Relaxed structures from a DFT study of ring-C6 adsorbed on Rh(211)

They can include metastable forms and reference structures, such as a clean host or a free molecule. Learned potentials proposed many of the starting structures, and made any amorphous part.

A slab (C6Rh72), relaxed in rev-vdW-DF2 with the first 36 atoms held:
78
Lattice="10.4379 0 0 -2.0876 10.227 0 0 0 22.5" pbc="T T F"
Rh 9.394 0.852 6
Rh 7.307 2.557 6
Rh 5.219 4.261 6
Rh 3.131 5.966 6
Rh 1.044 7.67 6
Rh -1.044 9.375 6
Rh 3.479 0 6.778
Rh 1.392 1.704 6.778
Rh -0.696 3.409 6.778
Rh 7.654 5.114 6.778
Rh 5.567 6.818 6.778
Rh 3.479 8.523 6.778
Rh 5.915 0.852 7.556
Rh 3.827 2.557 7.556
Rh 1.74 4.261 7.556
Rh -0.348 5.966 7.556
Rh 8.002 7.67 7.556
Rh 5.915 9.375 7.556
Rh 0 0 8.334
Rh 8.35 1.704 8.334
Rh 6.263 3.409 8.334
Rh 4.175 5.114 8.334
Rh 2.088 6.818 8.334
Rh 0 8.523 8.334
Rh 2.436 0.852 9.112
Rh 0.348 2.557 9.112
Rh 8.698 4.261 9.112
Rh 6.611 5.966 9.112
Rh 4.523 7.67 9.112
Rh 2.436 9.375 9.112
Rh 6.959 0 9.89
Rh 4.871 1.704 9.89
Rh 2.783 3.409 9.89
Rh 0.696 5.114 9.89
Rh -1.392 6.818 9.89
Rh 6.959 8.523 9.89
Rh 7.31 2.531 10.632
Rh 5.208 4.248 10.619
Rh 3.105 5.964 10.632
Rh 9.392 0.832 10.665
Rh 1.024 7.665 10.665
Rh -1.048 9.369 10.67
Rh 1.385 1.697 11.414
Rh 9.722 3.383 11.432
Rh 7.658 5.08 11.354
Rh 5.534 6.815 11.354
Rh 3.458 8.498 11.432
Rh 1.386 10.219 11.414
Rh 5.915 0.842 12.197
Rh 3.828 2.557 12.196
Rh 1.73 4.259 12.197
Rh -0.382 5.962 12.223
Rh 8.028 7.702 12.186
Rh 5.918 9.341 12.223
Rh 8.356 1.655 13.013
Rh 6.288 3.406 12.96
Rh 4.167 5.138 12.96
Rh 2.038 6.814 13.012
Rh -0.011 8.536 13.059
Rh -2.072 10.219 13.059
Rh 6.63 5.989 13.523
Rh 2.466 0.89 13.747
Rh 0.37 2.537 13.725
Rh 2.412 9.392 13.725
Rh 8.705 4.124 13.876
Rh 4.387 7.65 13.876
Rh 0.672 5.064 14.446
Rh 4.827 10.194 14.446
Rh 4.972 1.816 14.508
Rh 2.873 3.531 14.508
Rh 8.974 6.662 14.557
Rh 6.821 8.42 14.557
C 5.771 3.755 14.973
C 4.613 4.701 14.973
C 7.108 4.341 15.149
C 4.92 6.128 15.149
C 7.351 5.714 15.502
C 6.215 6.641 15.502

A slab (C6Rh72), relaxed in rev-vdW-DF2 with the first 36 atoms held:
78
Lattice="10.4379 0 0 -2.0876 10.227 0 0 0 22.5" pbc="T T F"
Rh 9.394 0.852 6
Rh 7.307 2.557 6
Rh 5.219 4.261 6
Rh 3.131 5.966 6
Rh 1.044 7.67 6
Rh -1.044 9.375 6
Rh 3.479 0 6.778
Rh 1.392 1.704 6.778
Rh -0.696 3.409 6.778
Rh 7.654 5.114 6.778
Rh 5.567 6.818 6.778
Rh 3.479 8.523 6.778
Rh 5.915 0.852 7.556
Rh 3.827 2.557 7.556
Rh 1.74 4.261 7.556
Rh -0.348 5.966 7.556
Rh 8.002 7.67 7.556
Rh 5.915 9.375 7.556
Rh 0 0 8.334
Rh 8.35 1.704 8.334
Rh 6.263 3.409 8.334
Rh 4.175 5.114 8.334
Rh 2.088 6.818 8.334
Rh 0 8.523 8.334
Rh 2.436 0.852 9.112
Rh 0.348 2.557 9.112
Rh 8.698 4.261 9.112
Rh 6.611 5.966 9.112
Rh 4.523 7.67 9.112
Rh 2.436 9.375 9.112
Rh 6.959 0 9.89
Rh 4.871 1.704 9.89
Rh 2.783 3.409 9.89
Rh 0.696 5.114 9.89
Rh -1.392 6.818 9.89
Rh 6.959 8.523 9.89
Rh 5.215 4.248 10.64
Rh 3.116 5.952 10.634
Rh 1.039 7.671 10.635
Rh -1.053 9.375 10.641
Rh 9.37 0.839 10.669
Rh 7.299 2.534 10.671
Rh 1.357 1.683 11.394
Rh 9.72 3.381 11.413
Rh 7.654 5.106 11.39
Rh 5.554 6.798 11.412
Rh 3.459 8.492 11.397
Rh 1.374 10.212 11.399
Rh 5.919 0.833 12.193
Rh 3.812 2.564 12.18
Rh 1.743 4.239 12.198
Rh -0.34 5.994 12.167
Rh 7.987 7.662 12.178
Rh 5.892 9.379 12.195
Rh 6.271 3.445 12.99
Rh 4.136 5.14 12.951
Rh 2.073 6.795 13.01
Rh -0.024 8.521 13.025
Rh 8.31 10.222 13.046
Rh 8.374 1.674 13.279
Rh 2.341 0.828 13.67
Rh 0.414 2.557 13.722
Rh 4.482 7.651 13.707
Rh 2.395 9.261 13.677
Rh 8.82 4.328 13.762
Rh 6.509 6.006 13.838
Rh 4.621 1.437 14.414
Rh 0.743 5.102 14.433
Rh 9.023 6.842 14.421
Rh 6.905 8.492 14.426
Rh 3.001 3.54 14.58
Rh 4.778 10.121 14.573
C 7.336 3.72 14.892
C 7.52 2.32 14.997
C 6.053 4.361 14.967
C 4.924 3.553 15.442
C 6.523 1.577 15.672
C 5.351 2.312 15.969

A slab (C6Rh72), relaxed in rev-vdW-DF2 with the first 36 atoms held:
78
Lattice="10.4379 0 0 -2.0876 10.227 0 0 0 22.5" pbc="T T F"
Rh 9.394 0.852 6
Rh 7.307 2.557 6
Rh 5.219 4.261 6
Rh 3.131 5.966 6
Rh 1.044 7.67 6
Rh -1.044 9.375 6
Rh 3.479 0 6.778
Rh 1.392 1.704 6.778
Rh -0.696 3.409 6.778
Rh 7.654 5.114 6.778
Rh 5.567 6.818 6.778
Rh 3.479 8.523 6.778
Rh 5.915 0.852 7.556
Rh 3.827 2.557 7.556
Rh 1.74 4.261 7.556
Rh -0.348 5.966 7.556
Rh 8.002 7.67 7.556
Rh 5.915 9.375 7.556
Rh 0 0 8.334
Rh 8.35 1.704 8.334
Rh 6.263 3.409 8.334
Rh 4.175 5.114 8.334
Rh 2.088 6.818 8.334
Rh 0 8.523 8.334
Rh 2.436 0.852 9.112
Rh 0.348 2.557 9.112
Rh 8.698 4.261 9.112
Rh 6.611 5.966 9.112
Rh 4.523 7.67 9.112
Rh 2.436 9.375 9.112
Rh 6.959 0 9.89
Rh 4.871 1.704 9.89
Rh 2.783 3.409 9.89
Rh 0.696 5.114 9.89
Rh -1.392 6.818 9.89
Rh 6.959 8.523 9.89
Rh 9.389 0.841 10.641
Rh 7.296 2.549 10.641
Rh 3.134 5.944 10.639
Rh 1.022 7.668 10.639
Rh 5.198 4.251 10.658
Rh -1.049 9.352 10.658
Rh 1.374 1.67 11.397
Rh 9.72 3.382 11.397
Rh 7.625 5.089 11.397
Rh 5.553 6.799 11.419
Rh 3.479 8.522 11.377
Rh 1.376 10.21 11.419
Rh 5.904 0.858 12.189
Rh 3.806 2.575 12.197
Rh 1.731 4.229 12.179
Rh -0.378 5.95 12.18
Rh 8.024 7.653 12.197
Rh 5.923 9.365 12.189
Rh 2.064 6.788 12.859
Rh 8.346 1.699 13.009
Rh 6.231 3.416 13.029
Rh -2.074 10.197 13.029
Rh 4.181 5.123 13.161
Rh 0.009 8.529 13.16
Rh 2.412 0.881 13.715
Rh 0.329 2.453 13.679
Rh 8.601 4.222 13.679
Rh 6.645 5.948 13.715
Rh 4.645 7.726 13.839
Rh 2.466 9.504 13.839
Rh 7.001 0.052 14.43
Rh 4.84 1.761 14.437
Rh 0.458 4.822 14.439
Rh 7.021 8.504 14.437
Rh 2.772 3.438 14.573
Rh -1.36 6.814 14.574
C 2.718 7.586 14.633
C 3.256 6.235 14.734
C 1.287 7.848 14.734
C 2.465 5.274 15.469
C 0.501 6.881 15.469
C 1.23 5.768 15.94
